Relaxed structures: F-43m CdS(110) on Ia-3 Mg3P2(110)

4 cells of CdS(110) on 1 of Mg3P2(110), with [1-11] along [1-1-1]; the film is strained by +2.1% and +2.1% in the plane and −2.1% along its normal. The learned potential PET-MAD placed the film on the substrate, for up to three pairs of terminations. DFT then relaxed up to 6 Å on each side of the interface, with the rest of the substrate held and the rest of the film rigid, and the same atoms of each slab alone.

The interface (44 Cd, 60 Mg, 40 P and 44 S atoms), relaxed in r2SCAN+rVV10:
188
Lattice="10.365 0 0 -3.455 9.7722 0 0 0 56" pbc="T T F"
P 4.991 0.206 7.173
Mg 4.308 2.537 7.314
Mg 0.942 4.81 7.326
P 5.168 7.393 7.329
P 1.788 2.481 7.4
P -1.514 4.699 7.552
Mg 7.427 6.688 7.586
Mg 2.829 7.98 7.613
Mg 2.648 0.105 7.906
Mg -0.648 2.337 7.859
P 1.909 6.114 9.226
Mg 4.548 5.986 9.329
Mg 5.895 8.783 9.294
Mg 5.914 1.007 9.362
P 5.062 3.515 9.534
P -1.925 8.296 9.459
Mg 7.559 3.778 9.594
Mg -0.598 6.092 9.633
P 8.465 1.343 9.73
Mg 2.455 3.569 9.669
Mg 2.422 7.316 11.411
P 5.008 7.455 11.441
Mg -0.837 9.653 11.357
P 5.178 0.009 11.637
Mg -0.607 2.58 11.597
P -1.721 4.902 11.633
Mg 7.49 7.204 11.684
P 1.894 2.333 11.808
Mg 4.51 2.474 11.842
Mg 7.739 0.096 11.896
P -1.564 8.435 13.537
Mg 7.515 3.682 13.598
Mg 4.51 6.284 13.599
P 8.801 1.452 13.736
Mg -0.605 5.996 13.652
P 1.891 6.338 13.736
Mg 2.4 3.871 13.82
Mg 0.966 0.983 13.875
P 5.019 3.78 13.936
Mg 0.966 8.79 13.873
Mg 7.876 -0.001 15.576
Mg -2.626 7.52 15.631
P 8.474 5.002 15.652
Mg 4.284 2.156 15.797
P 1.727 2.443 15.852
Mg -0.829 2.73 15.907
P 5.182 7.329 15.852
Mg 5.944 4.887 16.128
Mg 2.626 7.139 16.073
P 1.891 9.657 16.052
P 8.801 1.106 17.768
Mg 2.489 3.903 17.829
Mg -0.966 5.869 17.831
Mg 1.055 1.015 17.884
P 5.019 3.434 17.968
P -1.891 8.32 17.968
Mg 6.305 1.204 18.106
Mg 5.855 8.374 18.105
Mg 0.605 8.662 18.052
P 1.564 6.223 18.168
Mg 6.081 4.79 19.808
Mg 9.31 2.413 19.863
P 1.564 2.558 19.884
Mg 2.85 7.458 20.029
P 5.182 0 20.084
Mg 4.06 2.314 20.138
P -1.728 4.886 20.084
P 5.346 7.214 20.283
Mg -2.4 7.36 20.305
Mg 0.829 4.982 20.359
Mg 1.075 1.384 22.047
P 5.348 3.547 22
Mg 6.307 1.097 22.137
Mg 0.593 8.585 22.072
P 8.808 1.446 22.164
P 1.88 6.35 22.211
Mg 7.877 3.889 22.316
Mg 4.411 5.869 22.342
Mg 5.848 8.759 22.276
P -1.904 8.661 22.393
Mg 0.96 4.867 24.026
Mg 4.313 2.64 24.098
P 5.008 0.137 24.162
P 1.766 2.453 24.307
Mg 7.719 7.051 24.26
P 5.149 7.346 24.324
Mg 2.582 7.633 24.389
Mg 9.587 2.185 24.486
P -1.55 4.769 24.474
Mg -0.979 9.756 24.611
Mg 4.396 5.832 26.15
Mg 7.533 3.565 26.254
P 1.821 5.943 26.267
P 8.358 1.16 26.407
P -1.918 8.293 26.402
Mg 5.842 0.913 26.468
P 5.011 3.425 26.501
Mg 5.952 8.655 26.461
Mg 2.394 3.417 26.612
Mg -0.739 6.083 26.601
S 5.018 7.146 28.339
S 8.508 4.688 28.415
Cd 2.357 7.202 28.429
Cd -1.044 9.567 28.368
Cd 9.412 2.128 28.465
S 1.538 9.599 28.493
S 1.587 2.24 28.568
Cd 5.885 4.69 28.653
Cd 5.918 1.05 30.499
Cd 2.458 3.532 30.548
S 1.56 5.928 30.5
Cd -0.998 5.98 30.511
S -1.902 8.353 30.5
Cd 5.921 8.387 30.476
S 8.469 0.996 30.556
S 5.019 3.455 30.637
Cd 9.374 2.283 32.541
S 8.489 4.689 32.521
S 5.005 7.145 32.51
Cd 2.439 7.188 32.532
Cd -1.011 9.612 32.519
S 1.547 9.579 32.54
S 1.559 2.241 32.555
Cd 5.941 4.776 32.596
S 8.464 1.025 34.561
Cd 5.903 1.067 34.561
Cd 2.448 3.51 34.561
S 5.009 3.468 34.561
S 1.554 5.911 34.561
Cd -1.007 5.953 34.561
S -1.901 8.354 34.561
Cd 5.903 8.396 34.561
S 1.554 2.247 36.589
Cd 9.358 2.288 36.589
Cd 5.903 4.731 36.589
S 8.464 4.69 36.589
S 5.009 7.133 36.589
Cd 2.448 7.174 36.589
Cd -1.007 9.617 36.589
S 1.554 9.576 36.589
S 8.464 1.025 38.617
Cd 5.903 1.067 38.617
Cd 2.448 3.51 38.617
S 5.009 3.468 38.617
S 1.554 5.911 38.617
Cd -1.007 5.953 38.617
S -1.901 8.354 38.617
Cd 5.903 8.396 38.617
S 1.554 2.247 40.644
Cd 9.358 2.288 40.645
Cd 5.903 4.731 40.645
S 8.464 4.69 40.644
S 5.009 7.133 40.644
Cd 2.448 7.174 40.645
Cd -1.007 9.617 40.645
S 1.554 9.576 40.644
S 8.464 1.025 42.672
Cd 5.903 1.067 42.673
Cd 2.448 3.51 42.673
S 5.009 3.468 42.672
S 1.554 5.911 42.672
Cd -1.007 5.953 42.673
S -1.901 8.354 42.672
Cd 5.903 8.396 42.673
Cd 9.386 2.32 44.641
Cd 5.931 4.763 44.641
Cd 2.476 7.206 44.641
Cd -0.979 9.649 44.641
S 1.581 2.276 44.727
S 8.491 4.719 44.727
S 5.036 7.162 44.727
S 1.581 9.605 44.727
S 8.487 1.049 46.683
S 5.032 3.492 46.683
S 1.577 5.935 46.683
S -1.878 8.378 46.683
Cd 5.932 1.101 46.822
Cd 2.477 3.544 46.822
Cd -0.978 5.987 46.822
Cd 5.932 8.431 46.822
Cd 2.714 0.207 48.235
Cd -0.741 2.65 48.235
Cd 6.169 5.093 48.235
Cd 2.714 7.536 48.235
S 1.629 2.338 48.853
S 8.539 4.781 48.853
S 5.084 7.224 48.853
S 1.629 9.667 48.853

The strained slab of F-43m CdS(110) alone (44 Cd and 44 S atoms), relaxed in r2SCAN+rVV10:
88
Lattice="10.365 0 0 -3.455 9.7722 0 0 0 33.6" pbc="T T F"
S 1.614 2.331 6.566
S 8.524 4.773 6.566
S 5.068 7.215 6.565
S 1.613 9.659 6.565
Cd 2.699 0.201 7.183
Cd -0.756 2.644 7.183
Cd 6.155 5.086 7.182
Cd 2.698 7.53 7.181
Cd 5.919 1.097 8.596
Cd 2.465 3.539 8.596
Cd -0.991 5.983 8.596
Cd 5.919 8.426 8.595
S 8.473 1.042 8.736
S 5.019 3.487 8.736
S 1.563 5.928 8.734
S -1.891 8.372 8.736
S 1.568 2.272 10.69
S 8.479 4.716 10.69
S 5.023 7.159 10.689
S 1.568 9.602 10.69
Cd 9.374 2.316 10.775
Cd 5.919 4.76 10.775
Cd 2.464 7.202 10.774
Cd -0.991 9.645 10.775
S 8.451 1.02 12.743
Cd 5.89 1.062 12.743
Cd 2.435 3.505 12.743
S 4.996 3.464 12.743
Cd -1.02 5.948 12.743
S 1.541 5.907 12.743
S -1.914 8.35 12.743
Cd 5.89 8.391 12.743
S 1.541 2.242 14.771
Cd 9.345 2.283 14.771
Cd 5.89 4.726 14.771
S 8.451 4.685 14.771
S 4.996 7.128 14.771
Cd 2.435 7.17 14.771
Cd -1.02 9.613 14.771
S 1.541 9.571 14.771
S 8.451 1.02 16.799
Cd 5.89 1.062 16.799
Cd 2.435 3.505 16.799
S 4.996 3.464 16.799
Cd -1.02 5.948 16.799
S 1.541 5.907 16.799
S -1.914 8.35 16.799
Cd 5.89 8.391 16.799
S 1.541 2.242 18.827
Cd 9.345 2.283 18.827
Cd 5.89 4.726 18.827
S 8.451 4.685 18.827
S 4.996 7.128 18.827
Cd 2.435 7.17 18.827
Cd -1.02 9.613 18.827
S 1.541 9.571 18.827
S 8.451 1.02 20.855
Cd 5.89 1.062 20.855
Cd 2.435 3.505 20.855
S 4.996 3.464 20.855
Cd -1.02 5.948 20.855
S 1.541 5.907 20.855
S -1.914 8.35 20.855
Cd 5.89 8.391 20.855
Cd 9.373 2.315 22.823
Cd 5.918 4.758 22.823
Cd 2.463 7.201 22.823
Cd -0.992 9.644 22.823
S 1.568 2.272 22.909
S 8.478 4.715 22.909
S 5.023 7.158 22.909
S 1.568 9.601 22.909
S 8.474 1.044 24.865
S 5.019 3.487 24.865
S 1.564 5.93 24.865
S -1.891 8.373 24.865
Cd 5.919 1.097 25.004
Cd 2.464 3.54 25.004
Cd -0.991 5.983 25.004
Cd 5.919 8.426 25.004
Cd 2.701 0.203 26.417
Cd -0.754 2.646 26.417
Cd 6.156 5.089 26.417
Cd 2.701 7.532 26.417
S 1.616 2.333 27.035
S 8.526 4.776 27.035
S 5.071 7.22 27.035
S 1.616 9.662 27.035

The interface (44 Cd, 60 Mg, 40 P and 44 S atoms), relaxed in r2SCAN+rVV10:
188
Lattice="10.365 0 0 -3.455 9.7722 0 0 0 56" pbc="T T F"
P 1.97 6.042 7.131
P -1.824 8.316 7.319
Mg 5.913 1.076 7.42
P 4.918 3.377 7.396
Mg 4.399 5.837 7.516
Mg 6.279 9.114 7.515
P 8.389 1.398 7.552
Mg -0.38 6.368 7.662
Mg 2.368 3.721 7.782
Mg 7.32 3.669 7.879
Mg -0.865 9.647 9.157
Mg 2.407 7.288 9.264
P 5.074 7.511 9.272
Mg -0.622 2.533 9.441
P -1.613 4.895 9.486
Mg 7.602 7.211 9.464
P 1.683 9.751 9.532
P 1.855 2.284 9.738
Mg 7.687 0.139 9.776
Mg 4.47 2.453 9.778
P -1.575 8.423 11.445
Mg 7.545 3.701 11.498
Mg 4.535 6.312 11.47
P 8.79 1.45 11.637
Mg -0.594 6.023 11.583
P 1.907 6.345 11.637
Mg 2.387 3.877 11.724
Mg 0.948 0.952 11.791
P 5.031 3.797 11.825
Mg 0.928 8.777 11.782
Mg 7.876 -0.001 13.466
P 8.474 5.002 13.542
Mg -2.626 7.52 13.521
Mg 4.284 2.156 13.687
P 1.727 2.443 13.742
P 5.182 7.329 13.742
Mg -0.829 2.73 13.796
P 1.891 9.657 13.942
Mg 5.944 4.887 14.018
Mg 2.626 7.139 13.963
P 8.801 1.106 15.658
Mg 2.489 3.903 15.719
Mg -0.966 5.869 15.721
Mg 1.055 1.015 15.774
P 5.019 3.434 15.858
P -1.891 8.32 15.858
Mg 0.605 8.662 15.942
Mg 6.305 1.204 15.996
Mg 5.855 8.374 15.995
P 1.564 6.223 16.057
Mg 6.081 4.79 17.698
Mg 9.31 2.413 17.752
P 1.564 2.558 17.773
Mg 2.85 7.458 17.919
P 5.182 0 17.973
Mg 4.06 2.314 18.028
P -1.728 4.886 17.973
Mg 0.829 4.982 18.249
P 5.346 7.214 18.173
Mg -2.4 7.36 18.194
P 5.346 3.549 19.889
Mg 6.305 1.11 20.005
Mg 1.055 1.398 19.952
Mg 0.605 8.568 19.95
P 8.801 1.452 20.089
P 1.891 6.338 20.089
Mg 7.876 3.904 20.226
Mg 4.421 5.869 20.228
Mg 5.855 8.757 20.173
P -1.891 8.666 20.289
Mg 0.956 4.885 21.909
P 5.01 0.119 22.007
Mg 4.27 2.635 21.973
Mg 7.745 7.028 22.144
P 1.715 2.442 22.186
P 5.193 7.33 22.216
Mg 2.638 7.628 22.248
Mg 9.524 2.248 22.425
P -1.56 4.762 22.401
Mg 2.477 0 22.487
P 1.909 6.009 24.094
Mg 5.926 0.999 24.178
Mg 5.964 8.789 24.19
P 4.993 3.428 24.316
Mg 4.525 5.904 24.252
P -1.889 8.293 24.339
Mg 2.394 3.509 24.413
Mg 7.477 3.804 24.41
P 8.457 1.323 24.528
Mg -0.58 6.085 24.46
Mg -0.838 9.753 26.063
Mg 2.378 7.281 26.195
Mg -0.558 2.666 26.253
P 5.031 7.446 26.289
P 5.169 0.012 26.45
P -1.723 4.9 26.36
P 1.899 2.327 26.533
Mg 7.567 7.155 26.545
Mg 7.729 0.098 26.691
Mg 4.428 2.544 26.685
S 1.86 6.303 28.443
S -1.682 8.586 28.375
S 8.76 1.418 28.505
Cd 7.804 3.917 28.508
Cd 4.447 6.228 28.486
S 5.264 3.804 28.6
Cd 1.02 1.302 28.671
Cd 0.952 8.678 28.679
Cd 0.954 5.009 30.427
Cd 7.846 0.119 30.548
Cd -2.511 7.422 30.547
S 5.307 7.509 30.541
S 5.29 0.197 30.648
Cd 4.378 2.588 30.619
S -1.598 5.05 30.576
S 1.83 2.611 30.659
S 1.831 6.236 32.535
Cd 0.915 1.315 32.631
S 8.734 1.385 32.574
Cd 7.858 3.789 32.581
S 5.307 3.864 32.615
Cd 4.388 6.254 32.563
Cd 0.948 8.623 32.617
S -1.614 8.705 32.558
Cd 7.861 0.125 34.606
S 5.299 0.168 34.605
S 1.844 2.611 34.605
Cd 4.406 2.569 34.606
Cd 0.951 5.012 34.606
S -1.611 5.054 34.605
Cd -2.504 7.455 34.606
S 5.299 7.497 34.605
Cd 0.951 1.347 36.634
S 8.754 1.389 36.633
S 5.299 3.832 36.633
Cd 7.861 3.79 36.634
Cd 4.406 6.233 36.634
S 1.844 6.275 36.633
S -1.611 8.718 36.633
Cd 0.951 8.676 36.634
Cd 7.861 0.125 38.661
S 5.299 0.168 38.661
S 1.844 2.611 38.661
Cd 4.406 2.569 38.661
Cd 0.951 5.012 38.661
S -1.611 5.054 38.661
Cd -2.504 7.455 38.661
S 5.299 7.497 38.661
Cd 0.951 1.347 40.689
S 8.754 1.389 40.689
S 5.299 3.832 40.689
Cd 7.861 3.79 40.689
Cd 4.406 6.233 40.689
S 1.844 6.275 40.689
S -1.611 8.718 40.689
Cd 0.951 8.676 40.689
Cd 7.861 0.125 42.717
S 5.299 0.168 42.717
S 1.844 2.611 42.717
Cd 4.406 2.569 42.717
Cd 0.951 5.012 42.717
S -1.611 5.054 42.717
Cd -2.504 7.455 42.717
S 5.299 7.497 42.717
Cd 0.931 1.31 44.685
Cd 7.841 3.753 44.685
Cd 4.386 6.196 44.685
Cd 0.931 8.639 44.685
S 8.735 1.354 44.772
S 5.28 3.797 44.772
S 1.825 6.24 44.772
S -1.63 8.683 44.772
S 5.284 0.138 46.727
S 1.829 2.581 46.727
S -1.626 5.024 46.727
S 5.284 7.467 46.727
Cd 7.838 0.086 46.866
Cd 4.383 2.529 46.866
Cd 0.928 4.973 46.866
Cd -2.527 7.415 46.866
Cd 0.698 0.976 48.28
Cd 7.608 3.418 48.28
Cd 4.153 5.862 48.28
Cd 0.698 8.305 48.28
S 8.693 1.288 48.897
S 5.238 3.731 48.897
S 1.783 6.174 48.897
S -1.672 8.617 48.897
